Relaxed structures from a DFT study of the aqueous equilibrium [WO(C6H6O7)(OH)2] ⇌ [WO2(C6H6O7)(OH)]⁻ + H⁺; ligand, in any protonation state: citrate

They can include metastable forms and fragments. Learned potentials proposed many of the starting structures.

A dissolved species (6 C, 8 H, 10 O and 1 W atoms, singlet), relaxed in B3LYP-D4 in a continuum of water:
25
pbc="F F F"
W -2.016 -0.575 -0.469
O -0.729 0.513 0.463
C 0.64 0.478 0.123
C 1.348 -0.615 0.945
C 0.684 -1.962 0.861
O -0.427 -2.171 0.37
O 1.396 -2.933 1.386
C 1.276 1.842 0.406
C 0.486 3.008 -0.141
O 0.077 2.827 -1.397
O 0.257 4.024 0.487
C 0.693 0.091 -1.378
O -0.451 -0.386 -1.797
O 1.699 0.173 -2.059
H 2.401 -0.714 0.646
H 1.342 -0.324 2.009
H 2.283 1.869 -0.042
H 1.382 1.983 1.488
O -2.914 -1.08 1.115
O -2.463 -2.049 -1.564
O -3.118 0.596 -1.053
H 0.909 -3.78 1.34
H -0.429 3.604 -1.702
H -2.503 -1.68 1.762
H -1.822 -2.74 -1.8

A dissolved species (6 C, 10 H, 11 O and 1 W atoms, singlet), relaxed in B3LYP-D4 in a continuum of water:
28
pbc="F F F"
W 1.936 -1.108 0.255
O 0.072 -0.669 0.165
C -0.764 0.445 0.054
C -0.03 1.73 0.502
C 1.327 1.922 -0.139
O 2.117 0.876 -0.194
O 1.7 3.016 -0.55
C -2.038 0.189 0.882
C -1.818 -0.143 2.342
O -0.765 -0.078 2.942
O -2.918 -0.526 3.006
C -1.191 0.603 -1.426
O -2.132 1.517 -1.588
O -0.711 -0.029 -2.349
H 0.14 1.653 1.586
H -0.653 2.611 0.31
H -2.604 -0.642 0.43
H -2.695 1.072 0.844
O 3.764 -1.18 -0.28
O 2.222 -1.047 1.942
O 1.546 -2.961 0.127
O 1.707 -1.148 -2.065
H -3.707 -0.555 2.436
H -2.362 1.606 -2.534
H 4.017 -0.963 -1.193
H 1.198 -3.36 -0.689
H 1.849 -1.991 -2.523
H 0.793 -0.84 -2.292

A dissolved species (6 C, 8 H, 10 O and 1 W atoms, singlet), relaxed in B3LYP-D4 in a continuum of water:
25
pbc="F F F"
W -2.164 -0.588 -0.451
O -0.81 0.431 0.461
C 0.541 0.368 0.059
C 1.248 -0.779 0.804
C 0.538 -2.104 0.704
O -0.6 -2.252 0.259
O 1.165 -3.175 1.142
C 1.237 1.691 0.364
C 0.602 2.871 -0.33
O 0.937 4.03 0.238
O -0.115 2.797 -1.31
C 0.516 0.05 -1.458
O -0.655 -0.393 -1.841
O 1.492 0.142 -2.181
H 2.283 -0.897 0.448
H 1.305 -0.529 1.877
H 2.289 1.642 0.038
H 1.247 1.863 1.449
O -3.014 -1.119 1.153
O -2.705 -2.009 -1.575
O -3.256 0.633 -0.948
H 2.069 -2.982 1.456
H 0.541 4.77 -0.263
H -2.592 -1.747 1.765
H -2.1 -2.716 -1.858

A dissolved species (6 C, 8 H, 10 O and 1 W atoms, singlet), relaxed in B3LYP-D4 in a continuum of water:
25
pbc="F F F"
W 1.643 -1.569 0.753
O 0.566 -0.717 -0.595
C -0.724 -0.23 -0.302
C -0.625 1.226 0.187
C 0.335 1.415 1.327
O 1.142 0.569 1.718
O 0.26 2.6 1.888
C -1.642 -0.391 -1.528
C -1.072 0.246 -2.773
O -1.396 1.535 -2.9
O -0.382 -0.342 -3.584
C -1.257 -1.125 0.849
O -0.299 -1.815 1.411
O -2.424 -1.15 1.194
H -1.613 1.609 0.483
H -0.268 1.87 -0.633
H -2.62 0.05 -1.294
H -1.765 -1.463 -1.728
O 3.222 -0.647 0.278
O 2.05 -1.962 2.557
O 1.977 -3.081 0.025
H 0.924 2.687 2.602
H -0.982 1.903 -3.705
H 3.334 0.301 0.465
H 1.614 -1.52 3.304

A dissolved species (6 C, 8 H, 10 O and 1 W atoms, singlet), relaxed in B3LYP-D4 in a continuum of water:
25
pbc="F F F"
W 0.493 -1.405 1.618
O 0.454 0.32 0.783
C -0.246 0.567 -0.419
C -0.851 1.97 -0.382
C -1.807 2.184 0.765
O -2.383 1.295 1.363
O -1.981 3.477 1.042
C 0.709 0.465 -1.623
C 1.478 -0.82 -1.816
O 2.088 -1.086 -2.826
O 1.46 -1.663 -0.762
C -1.334 -0.532 -0.503
O -1.132 -1.489 0.369
O -2.234 -0.526 -1.323
H -0.046 2.717 -0.338
H -1.409 2.156 -1.314
H 0.162 0.659 -2.556
H 1.466 1.261 -1.529
O 2.324 -1.264 2.043
O 0.393 -3.283 1.467
O -0.207 -1.129 3.15
H -2.639 3.576 1.758
H 1.982 -2.468 -0.95
H 3.016 -1.241 1.359
H 0.245 -3.739 0.621

A dissolved species (6 C, 8 H, 10 O and 1 W atoms, singlet), relaxed in B3LYP-D4 in a continuum of water:
25
pbc="F F F"
W 0.724 -2.52 -0.25
O -0.709 -0.744 -0.129
C -0.078 0.549 -0.135
C 0.334 0.938 1.293
C 1.164 -0.092 2.014
O 1.388 -1.229 1.596
O 1.671 0.237 3.18
C -1.018 1.598 -0.715
C -1.431 1.318 -2.139
O -0.925 0.479 -2.859
O -2.419 2.121 -2.537
C 1.187 0.355 -1
O 1.565 -0.89 -1.127
O 1.801 1.301 -1.457
H -0.575 1.098 1.9
H 0.878 1.894 1.285
H -1.916 1.679 -0.085
H -0.53 2.585 -0.692
O 2.201 -3.397 -0.036
O -0.453 -3.244 1.064
O -0.007 -3.206 -1.655
H -1.44 -0.796 0.513
H 1.47 1.157 3.437
H -2.641 1.935 -3.47
H -0.241 -3.125 2.005

A dissolved species (6 C, 10 H, 11 O and 1 W atoms, singlet), relaxed in B3LYP-D4 in a continuum of water:
28
pbc="F F F"
W -2.226 0.936 -0.205
O -0.51 -0.029 -0.484
C 0.465 -0.176 0.505
C 1.676 0.785 0.246
C 1.897 0.983 -1.229
O 1.325 1.848 -1.881
O 2.751 0.131 -1.776
C 0.949 -1.627 0.571
C -0.115 -2.66 0.854
O -1.293 -2.433 1.076
O 0.298 -3.927 0.88
C -0.176 0.3 1.828
O -1.279 0.976 1.633
O 0.326 0.109 2.925
H 2.578 0.385 0.724
H 1.456 1.773 0.668
H 1.433 -1.892 -0.383
H 1.723 -1.728 1.348
O -3.146 -0.61 0.305
O -2.565 0.945 -2.061
O -3.337 2.139 0.357
O -0.931 2.689 -0.663
H 2.826 0.297 -2.737
H 1.252 -4.013 0.702
H -2.56 -1.387 0.495
H -2.016 0.428 -2.676
H -0.737 3.28 0.083
H -0.063 2.477 -1.105

A dissolved species (6 C, 10 H, 11 O and 1 W atoms, singlet), relaxed in B3LYP-D4 in a continuum of water:
28
pbc="F F F"
W -1.201 -1.699 0.829
O -0.727 0.155 0.276
C 0.556 0.564 -0.108
C 0.538 1.409 -1.391
C 0.158 0.742 -2.683
O -0.113 -0.439 -2.847
O 0.177 1.597 -3.698
C 1.187 1.476 0.985
C 1.407 0.808 2.319
O 2.282 -0.008 2.539
O 0.54 1.203 3.26
C 1.389 -0.732 -0.258
O 0.756 -1.794 0.184
O 2.519 -0.757 -0.717
H 1.534 1.848 -1.557
H -0.143 2.261 -1.239
H 0.536 2.351 1.102
H 2.172 1.808 0.63
O -0.935 -1.314 2.653
O -3.06 -1.388 0.733
O -1.13 -3.415 1.033
O -1.462 -2.091 -1.341
H -0.061 1.139 -4.527
H 0.759 0.772 4.11
H -0.918 -0.377 2.924
H -3.415 -0.559 0.368
H -0.962 -1.46 -1.931
H -2.384 -2.098 -1.647

A dissolved species (6 C, 10 H, 11 O and 1 W atoms, singlet), relaxed in B3LYP-D4 in a continuum of water:
28
pbc="F F F"
W -1.527 1.29 0.469
O -0.298 0.28 -0.616
C 0.361 -0.899 -0.217
C 1.878 -0.636 0.009
C 2.437 0.341 -1.008
O 2.281 1.635 -0.747
O 3.012 -0.007 -2.025
C 0.145 -1.98 -1.289
C -1.302 -2.099 -1.704
O -1.71 -1.914 -2.835
O -2.105 -2.433 -0.692
C -0.25 -1.281 1.15
O -1.063 -0.357 1.604
O 0.032 -2.301 1.751
H 2.423 -1.583 -0.073
H 2.037 -0.227 1.015
H 0.486 -2.947 -0.891
H 0.738 -1.735 -2.178
O -2.161 1.977 2.118
O -1.213 2.881 -0.496
O -3.033 0.852 -0.21
O 0.602 2.031 1.43
H 1.747 1.8 0.07
H -3.032 -2.465 -0.995
H -1.612 1.997 2.919
H -0.36 3.348 -0.503
H 0.592 2.946 1.76
H 0.895 1.486 2.182

A dissolved species (6 C, 10 H, 11 O and 1 W atoms, singlet), relaxed in B3LYP-D4 in a continuum of water:
28
pbc="F F F"
W -0.494 -1.214 -2.324
O 0.501 0.072 -0.615
C 0.135 -0.311 0.733
C 1.24 -1.252 1.259
C 2.638 -0.663 1.316
O 3.092 -0.06 0.216
O 3.359 -0.765 2.29
C -0.048 0.901 1.644
C -1.265 1.75 1.368
O -2.001 1.641 0.399
O -1.457 2.662 2.31
C -1.155 -1.158 0.633
O -1.459 -1.561 -0.572
O -1.794 -1.455 1.627
H 1.296 -2.128 0.592
H 0.971 -1.6 2.262
H 0.839 1.553 1.58
H -0.102 0.561 2.688
O 0.73 -2.413 -2.083
O 0.424 0.029 -3.442
O -1.614 -1.936 -3.425
O -1.944 0.572 -2.113
H 0.38 1.024 -0.778
H 2.387 -0.006 -0.465
H -2.236 3.211 2.094
H 1.342 0.26 -3.219
H -1.97 0.996 -1.221
H -1.794 1.288 -2.752

A dissolved species with 12 outer waters (6 C, 32 H, 22 O and 1 W atoms, singlet), relaxed in B3LYP-D4 in a continuum of water:
61
pbc="F F F"
W -1.281 -0.296 0.323
O -0.08 0.661 1.501
C 1.321 0.556 1.356
C 1.84 -0.629 2.187
C 1.09 -1.909 1.931
O 0.111 -1.986 1.174
O 1.531 -2.949 2.574
C 1.97 1.866 1.818
C 1.275 3.067 1.216
O 1.24 3.068 -0.089
O 0.777 3.951 1.919
C 1.58 0.279 -0.146
O 0.496 -0.034 -0.788
O 2.703 0.309 -0.634
H 2.911 -0.801 2.005
H 1.732 -0.396 3.259
H 3.03 1.872 1.519
H 1.912 1.937 2.911
O -2.408 -0.905 1.67
O -1.565 -1.631 -0.965
O -2.216 0.994 -0.318
H 0.893 -3.745 2.444
H 0.702 3.859 -0.502
H -2.265 -1.721 2.262
H -0.85 -2.295 -1.225
O 0.501 6.579 0.99
H -0.266 7.002 1.404
H 0.567 5.695 1.416
O -0.232 -4.8 2.32
H -0.422 -5.053 1.37
H -0.099 -5.629 2.806
O 0.561 -0.054 -3.639
H 1.54 0.036 -3.7
H 0.409 -0.057 -2.672
O -2.658 4.3 -0.727
H -3.238 5.076 -0.765
H -2.547 4.108 0.237
O -0.051 4.967 -1.185
H -1.014 4.744 -1.094
H 0.088 5.707 -0.548
O -0.752 -5.415 -0.228
H -0.404 -4.709 -0.822
H -1.711 -5.415 -0.376
O -2.111 3.72 1.908
H -1.144 3.846 1.971
H -2.485 4.349 2.543
O -0.176 -2.554 -4.292
H 0.249 -2.878 -5.1
H 0.152 -1.622 -4.152
O 0.243 -3.348 -1.76
H 1.133 -3.064 -1.497
H 0.184 -3.193 -2.74
O -2.835 -1.891 -3.509
H -2.004 -2.185 -3.935
H -2.554 -1.706 -2.592
O -2.179 -2.997 3.188
H -1.499 -3.653 2.904
H -1.932 -2.748 4.092
O 3.31 0.184 -3.338
H 3.788 -0.641 -3.513
H 3.141 0.181 -2.368

A dissolved species with 12 outer waters (6 C, 32 H, 22 O and 1 W atoms, singlet), relaxed in B3LYP-D4 in a continuum of water:
61
pbc="F F F"
W -0.885 0.771 0.807
O 0.712 1.653 1.46
C 1.931 1.557 0.749
C 2.711 0.327 1.243
C 1.886 -0.929 1.162
O 0.688 -0.928 0.846
O 2.498 -2.042 1.443
C 2.721 2.859 0.949
C 1.853 4.052 0.601
O 1.473 4.046 -0.662
O 1.521 4.91 1.406
C 1.539 1.34 -0.736
O 0.274 1.142 -0.895
O 2.359 1.295 -1.651
H 3.637 0.185 0.667
H 3.001 0.473 2.296
H 3.611 2.849 0.305
H 3.037 2.932 1.997
O -1.351 0.016 2.417
O -1.743 -0.455 -0.37
O -1.983 2.096 0.7
H 1.821 -2.806 1.414
H 0.724 4.702 -0.881
H -0.997 -0.877 2.843
H -1.357 -1.367 -0.565
O -0.576 -2.14 3.452
H -1.412 -2.599 3.727
H -0.187 -2.722 2.761
O -1.791 0.725 -3
H -1.863 0.279 -2.128
H -2.522 0.373 -3.529
O 0.85 0.017 -3.738
H -0.076 0.276 -3.533
H 1.395 0.558 -3.129
O -0.789 -2.873 -0.853
H -1.428 -3.435 -1.318
H -0.038 -2.723 -1.497
O -4.308 -1.185 0.419
H -4.89 -1.237 -0.355
H -3.461 -0.82 0.078
O -2.923 -3.417 3.959
H -3.599 -2.826 4.325
H -3.139 -3.492 2.993
O 5.152 1.387 -1.418
H 5.443 0.663 -1.992
H 4.171 1.357 -1.462
O -0.551 5.42 -1.485
H -1.01 5.975 -0.836
H -1.176 4.673 -1.68
O -3.279 -3.596 1.258
H -2.375 -3.57 0.906
H -3.691 -2.755 0.939
O -2.259 3.315 -1.874
H -2.053 2.514 -2.404
H -2.276 2.975 -0.959
O 1.262 -2.359 -2.466
H 1.098 -1.521 -2.975
H 1.428 -3.038 -3.138
O 0.536 -3.748 1.397
H 0.023 -3.545 0.574
H 0.635 -4.711 1.438

A dissolved species (6 C, 7 H, 10 O and 1 W atoms, charge -1, singlet), relaxed in B3LYP-D4 in a continuum of water:
24
pbc="F F F"
W -0.359 2.12 1.221
O -0.555 0.207 1.179
C -0.066 -0.552 0.088
C -1.106 -0.477 -1.043
C -1.603 0.918 -1.394
O -1.293 1.918 -0.612
O -2.299 1.084 -2.393
C 0.141 -1.993 0.595
C 0.37 -3.091 -0.432
O -0.23 -4.156 -0.374
O 1.274 -2.887 -1.373
C 1.252 0.13 -0.364
O 1.371 1.339 0.015
O 2.079 -0.481 -1.067
H -1.992 -1.058 -0.736
H -0.721 -0.938 -1.964
H -0.753 -2.268 1.168
H 1.001 -2.006 1.286
O 0.163 3.799 0.501
O 0.887 2.113 2.66
O -1.747 2.545 2.143
H 1.671 -1.95 -1.309
H 0.716 3.868 -0.295
H 1.799 1.816 2.501

A dissolved species (6 C, 7 H, 10 O and 1 W atoms, charge -1, singlet), relaxed in B3LYP-D4 in a continuum of water:
24
pbc="F F F"
W -2.011 1.182 -0.557
O -1.125 -0.285 0.389
C 0.273 -0.441 0.386
C 0.703 -1.3 -0.819
C 0.169 -0.826 -2.141
O -0.696 0.033 -2.289
O 0.711 -1.444 -3.174
C 0.729 -1.152 1.673
C 0.41 -0.403 2.95
O -0.443 -0.757 3.743
O 1.128 0.694 3.208
C 0.884 0.979 0.248
O 0.067 1.832 -0.251
O 2.043 1.22 0.603
H 1.799 -1.372 -0.885
H 0.326 -2.327 -0.676
H 0.23 -2.128 1.718
H 1.816 -1.315 1.619
O -3.338 0.283 -1.253
O -1.893 2.566 -1.896
O -2.713 2.029 0.791
H 0.309 -1.129 -4.008
H 1.753 0.899 2.476
H -1.13 3.163 -1.854

A dissolved species (6 C, 9 H, 11 O and 1 W atoms, charge -1, singlet), relaxed in B3LYP-D4 in a continuum of water:
27
pbc="F F F"
W -2.144 -0.404 1.429
O -1.055 0.383 0.027
C 0.332 0.23 -0.154
C 0.942 1.649 -0.296
C 2.354 1.78 -0.844
O 2.635 2.614 -1.693
O 3.295 0.995 -0.348
C 0.581 -0.706 -1.352
C 0.008 -0.251 -2.672
O -0.495 0.829 -2.91
O 0.126 -1.208 -3.6
C 0.885 -0.484 1.108
O 0.002 -0.925 1.905
O 2.116 -0.595 1.277
H 0.937 2.128 0.698
H 0.286 2.235 -0.947
H 0.151 -1.695 -1.13
H 1.659 -0.874 -1.499
O -1.785 1.051 2.65
O -2.152 -2.136 0.588
O -2.577 -1.445 3.036
O -3.656 0.178 0.833
H 2.914 0.33 0.323
H -0.234 -0.887 -4.449
H -1.053 0.983 3.283
H -1.524 -2.821 0.866
H -2.548 -0.951 3.87

A dissolved species (6 C, 7 H, 10 O and 1 W atoms, charge -1, singlet), relaxed in B3LYP-D4 in a continuum of water:
24
pbc="F F F"
W 1.612 1.325 -1.308
O 0.31 1.278 0.117
C -0.545 0.16 0.257
C 0.184 -0.949 1.038
C 1.571 -1.332 0.527
O 2.119 -0.608 -0.39
O 2.131 -2.319 1.021
C -1.815 0.641 0.988
C -2.787 -0.408 1.504
O -3.228 -0.37 2.642
O -3.193 -1.352 0.669
C -0.831 -0.299 -1.192
O 0.026 0.142 -2.047
O -1.781 -1.032 -1.482
H -0.427 -1.862 1.073
H 0.306 -0.605 2.078
H -1.487 1.231 1.852
H -2.38 1.31 0.317
O 2.561 0.549 -2.76
O 3.027 1.997 -0.24
O 1.184 2.807 -2.07
H -2.726 -1.288 -0.223
H 2.712 -0.412 -2.764
H 3.457 1.397 0.394

A dissolved species (6 C, 7 H, 10 O and 1 W atoms, charge -1, singlet), relaxed in B3LYP-D4 in a continuum of water:
24
pbc="F F F"
W -2.104 -0.334 0.372
O -0.204 -0.62 0.584
C 0.705 0.071 -0.249
C 0.85 -0.687 -1.582
C -0.451 -1.054 -2.291
O -1.571 -0.886 -1.668
O -0.392 -1.517 -3.437
C 2.06 0.186 0.442
C 2.012 0.918 1.759
O 3.108 0.707 2.493
O 1.104 1.64 2.127
C 0.064 1.457 -0.518
O 0.691 2.396 -0.993
O -1.206 1.477 -0.243
H 1.474 -0.111 -2.28
H 1.381 -1.633 -1.384
H 2.482 -0.817 0.6
H 2.767 0.725 -0.21
O -3.62 0.357 -0.57
O -2.576 -2.17 0.515
O -2.493 0.197 1.957
H 3.056 1.228 3.318
H -4.202 0.973 -0.094
H -2.938 -2.504 1.352

A dissolved species (6 C, 7 H, 10 O and 1 W atoms, charge -1, singlet), relaxed in B3LYP-D4 in a continuum of water:
24
pbc="F F F"
W 2.762 0.68 0.273
O 0.851 0.545 0.798
C -0.1 -0.189 0.068
C -0.431 -1.464 0.897
C -1.307 -2.497 0.232
O -0.902 -3.566 -0.19
O -2.594 -2.145 0.171
C -1.341 0.676 -0.171
C -1.039 1.957 -0.905
O -0.129 2.107 -1.699
O -1.914 2.925 -0.621
C 0.569 -0.617 -1.254
O 1.845 -0.371 -1.273
O -0.045 -1.173 -2.158
H -0.919 -1.129 1.824
H 0.52 -1.949 1.149
H -2.077 0.129 -0.781
H -1.824 0.901 0.789
O 3.878 -0.626 0.566
O 2.941 1.743 1.863
O 3.447 1.821 -0.851
H -3.107 -2.846 -0.275
H -1.713 3.717 -1.157
H 2.628 1.372 2.704

A dissolved species (6 C, 9 H, 11 O and 1 W atoms, charge -1, singlet), relaxed in B3LYP-D4 in a continuum of water:
27
pbc="F F F"
W -1.306 -1.267 1.808
O 0.182 -0.846 0.502
C 0.124 0.204 -0.414
C 0.195 -0.362 -1.854
C -0.861 -1.421 -2.079
O -2.034 -1.162 -2.274
O -0.475 -2.7 -2.049
C 1.305 1.176 -0.132
C 1.337 2.47 -0.906
O 1.646 2.318 -2.197
O 1.142 3.566 -0.409
C -1.22 0.94 -0.194
O -1.936 0.431 0.763
O -1.551 1.915 -0.859
H 1.202 -0.771 -2.009
H 0.024 0.441 -2.582
H 2.233 0.622 -0.338
H 1.275 1.436 0.931
O -0.084 -2.42 2.752
O 0.018 0.452 2.969
O -2.224 -2.422 0.891
O -2.382 -0.806 3.117
H 0.978 0.318 2.927
H -0.197 0.49 3.915
H 0.484 -3.001 2.22
H 0.475 -2.79 -1.863
H 1.65 3.188 -2.639

A dissolved species (6 C, 7 H, 10 O and 1 W atoms, charge -1, singlet), relaxed in B3LYP-D4 in a continuum of water:
24
pbc="F F F"
W -0.848 0.712 1.916
O -0.771 0.185 0.072
C 0.389 -0.439 -0.449
C 1.401 0.662 -0.805
C 1.665 1.692 0.285
O 0.891 1.725 1.332
O 2.595 2.489 0.151
C 0 -1.318 -1.652
C -0.817 -0.556 -2.667
O -2.126 -0.801 -2.569
O -0.355 0.213 -3.49
C 0.977 -1.328 0.682
O 1.8 -2.211 0.443
O 0.54 -1.003 1.85
H 2.363 0.218 -1.1
H 1.028 1.224 -1.676
H 0.917 -1.672 -2.141
H -0.574 -2.181 -1.292
O -0.117 0.972 3.653
O -2.132 -0.609 2.409
O -1.889 2.075 1.781
H -2.611 -0.274 -3.233
H 0.722 0.562 3.917
H -3.047 -0.337 2.582

A dissolved species with 12 outer waters (6 C, 31 H, 22 O and 1 W atoms, charge -1, singlet), relaxed in B3LYP-D4 in a continuum of water:
60
pbc="F F F"
W -0.06 1.373 1.749
O 0.11 -0.568 1.859
C 0.229 -1.363 0.698
C -1.173 -1.57 0.097
C -2.009 -0.313 -0.065
O -1.676 0.777 0.535
O -3.033 -0.364 -0.77
C 0.886 -2.693 1.114
C 0.756 -3.832 0.121
O 0.205 -4.888 0.409
O 1.28 -3.663 -1.078
C 1.094 -0.556 -0.294
O 1.016 0.703 -0.14
O 1.786 -1.122 -1.165
H -1.742 -2.239 0.762
H -1.115 -2.064 -0.882
H 0.419 -3.012 2.05
H 1.958 -2.521 1.303
O -0.363 2.991 0.843
O 1.652 1.772 2.35
O -0.946 1.568 3.214
H 1.595 -2.709 -1.196
H -0.722 3.144 -0.108
H 2.471 1.888 1.741
O 3.661 2.259 0.82
H 3.225 3.013 0.351
H 3.823 1.584 0.121
O 3.666 1.865 -3.572
H 3.945 1.306 -2.808
H 3.622 1.257 -4.326
O -0.318 5.343 2.385
H -0.013 6.031 1.775
H -0.341 4.528 1.841
O 4.117 0.422 -1.265
H 3.354 -0.198 -1.295
H 4.904 -0.137 -1.174
O -3.475 2.065 -2.033
H -3.392 1.193 -1.579
H -3.634 1.849 -2.964
O 1.284 2.437 -2.305
H 1.268 1.737 -1.617
H 2.07 2.239 -2.866
O -4.311 -4.129 0.895
H -4.127 -3.69 0.035
H -3.438 -4.251 1.323
O 2.101 4.218 -0.339
H 1.843 3.69 -1.133
H 1.358 4.062 0.27
O -1.873 -4.528 2.282
H -1.121 -4.736 1.685
H -1.943 -5.285 2.882
O -3.956 -2.834 -1.575
H -3.597 -1.946 -1.339
H -3.257 -3.251 -2.101
O -1.689 -2.004 3.618
H -1.716 -2.865 3.15
H -1.093 -1.452 3.076
O -1.172 3.452 -1.534
H -0.424 3.097 -2.058
H -1.972 2.92 -1.774

A dissolved species with 12 outer waters (6 C, 31 H, 22 O and 1 W atoms, charge -1, singlet), relaxed in B3LYP-D4 in a continuum of water:
60
pbc="F F F"
W -0.381 1.051 0.888
O -0.893 -0.806 0.994
C -0.657 -1.707 -0.069
C -1.765 -1.514 -1.121
C -2.021 -0.079 -1.551
O -1.498 0.895 -0.876
O -2.739 0.14 -2.534
C -0.668 -3.127 0.531
C -0.722 -4.303 -0.428
O -1.532 -5.213 -0.288
O 0.163 -4.358 -1.402
C 0.713 -1.308 -0.666
O 1.039 -0.1 -0.445
O 1.407 -2.12 -1.311
H -2.71 -1.89 -0.696
H -1.558 -2.107 -2.024
H -1.543 -3.194 1.186
H 0.233 -3.254 1.152
O 0.305 2.563 0.046
O 0.976 0.916 2.168
O -1.679 1.703 1.848
H 0.743 -3.523 -1.418
H 0.884 2.697 -0.78
H 1.907 1.324 2.021
O 3.314 1.874 1.736
H 3.316 2.842 1.789
H 3.451 1.661 0.771
O 1.516 -3.965 3.318
H 1.85 -3.109 2.952
H 2.092 -4.148 4.075
O 3.457 1.126 -0.859
H 2.658 0.56 -0.767
H 3.105 1.886 -1.37
O -0.952 2.776 4.4
H -1.223 2.416 3.533
H -0.012 2.548 4.464
O 2.474 -1.597 2.319
H 1.872 -0.837 2.215
H 2.982 -1.651 1.476
O -3.828 3.042 0.596
H -3.168 2.554 1.131
H -4.269 3.635 1.223
O -1.896 4.191 -1.047
H -2.64 3.873 -0.485
H -1.118 3.743 -0.664
O -2.247 2.761 -3.406
H -2.145 3.294 -2.58
H -2.519 1.87 -3.09
O 0.305 2.157 -4.088
H -0.638 2.41 -3.89
H 0.507 2.562 -4.945
O -3.588 -5.082 1.608
H -4.143 -5.856 1.428
H -2.864 -5.137 0.946
O 1.77 3.017 -2.036
H 1.257 2.732 -2.847
H 1.919 3.97 -2.133
O 3.939 -1.852 -0.054
H 3.176 -1.975 -0.656
H 4.284 -0.975 -0.286

A dissolved species with 12 outer waters (6 C, 31 H, 22 O and 1 W atoms, charge -1, singlet), relaxed in B3LYP-D4 in a continuum of water:
60
pbc="F F F"
W -1.1 0.735 0.367
O 0.17 -0.657 0.954
C 1.562 -0.475 0.811
C 2.004 -1.013 -0.562
C 1.211 -0.412 -1.693
O 0.274 0.377 -1.502
O 1.562 -0.767 -2.891
C 2.315 -1.234 1.924
C 1.899 -0.818 3.322
O 0.863 -1.232 3.833
O 2.67 0.014 3.993
C 1.821 1.055 0.86
O 0.756 1.758 0.873
O 2.968 1.53 0.835
H 3.073 -0.826 -0.74
H 1.858 -2.105 -0.589
H 2.073 -2.299 1.812
H 3.393 -1.104 1.775
O -2.236 -0.286 -0.51
O -1.383 2.371 -0.595
O -1.889 1.052 1.88
H 0.881 -0.367 -3.592
H 3.515 0.301 3.509
H -0.868 3.206 -0.37
O -2.351 -3.743 -2.814
H -2.497 -3.561 -1.851
H -1.468 -4.14 -2.864
O 4.781 0.913 2.766
H 4.306 1.12 1.929
H 5.434 0.234 2.534
O -2.825 -2.973 -0.233
H -2.727 -2.001 -0.351
H -2.051 -3.206 0.339
O -0.182 0.148 -4.477
H -0.977 -0.333 -4.116
H -0.335 1.076 -4.168
O -0.617 -3.288 1.338
H -0.314 -2.358 1.227
H 0.09 -3.824 0.948
O -0.061 4.601 -0.088
H 0.92 4.458 -0.075
H -0.216 5.248 -0.793
O -2.322 -0.996 -3.275
H -2.269 -0.698 -2.342
H -2.301 -1.979 -3.213
O 0.042 -0.283 6.329
H 0.378 -0.605 5.462
H 0.823 -0.27 6.901
O 2.663 4.204 0.049
H 2.821 3.275 0.336
H 3.095 4.274 -0.816
O -5.211 -3.562 1.018
H -5.543 -4.355 0.572
H -4.356 -3.361 0.567
O -3.948 2.798 -1.594
H -3.043 2.668 -1.235
H -3.881 3.595 -2.139
O -0.742 2.629 -3.38
H -0.966 2.457 -2.44
H -1.541 3.035 -3.752

A dissolved species with 12 outer waters (6 C, 31 H, 22 O and 1 W atoms, charge -1, singlet), relaxed in B3LYP-D4 in a continuum of water:
60
pbc="F F F"
W -1.583 0.173 -0.396
O -0.874 -1.338 0.625
C 0.506 -1.535 0.797
C 1.051 -2.38 -0.372
C 0.69 -1.814 -1.718
O -0.052 -0.835 -1.867
O 1.207 -2.43 -2.744
C 0.779 -2.277 2.123
C 0.247 -1.545 3.34
O -0.945 -1.555 3.628
O 1.092 -0.868 4.094
C 1.171 -0.134 0.736
O 0.381 0.792 0.351
O 2.375 0.025 0.988
H 2.144 -2.488 -0.313
H 0.624 -3.395 -0.316
H 0.255 -3.242 2.065
H 1.854 -2.471 2.211
O -2.765 -0.713 -1.359
O -1.279 1.636 -1.562
O -2.536 0.92 0.869
H 0.821 -2.04 -3.61
H 2.06 -0.902 3.793
H -0.665 2.409 -1.324
O 0.348 3.624 -1.133
H 1.112 3.227 -1.614
H 0.648 3.709 -0.193
O 3.632 2.46 0.708
H 3.19 1.582 0.792
H 4.327 2.456 1.384
O 0.029 1.379 -4.084
H -0.523 1.362 -3.274
H 0.074 0.446 -4.378
O 2.204 2.201 -2.619
H 2.827 2.696 -3.173
H 1.508 1.872 -3.241
O -4.898 -2.215 -0.504
H -5.671 -1.975 -1.037
H -4.155 -1.694 -0.889
O -4.718 -0.681 1.87
H -4.864 -1.254 1.086
H -3.986 -0.097 1.59
O -2.513 -1.709 -3.939
H -2.582 -1.372 -3.014
H -2.78 -2.639 -3.886
O 3.569 -0.825 3.276
H 4.024 -0.064 3.668
H 3.316 -0.541 2.368
O 1.362 3.898 1.407
H 0.994 3.326 2.121
H 2.224 3.472 1.192
O -1.942 1.123 3.572
H -1.687 0.198 3.759
H -2.192 1.104 2.622
O 0.557 2.259 3.505
H -0.36 1.886 3.527
H 1.126 1.473 3.511
O 0.023 -1.388 -4.79
H -0.932 -1.549 -4.547
H 0.149 -1.744 -5.683
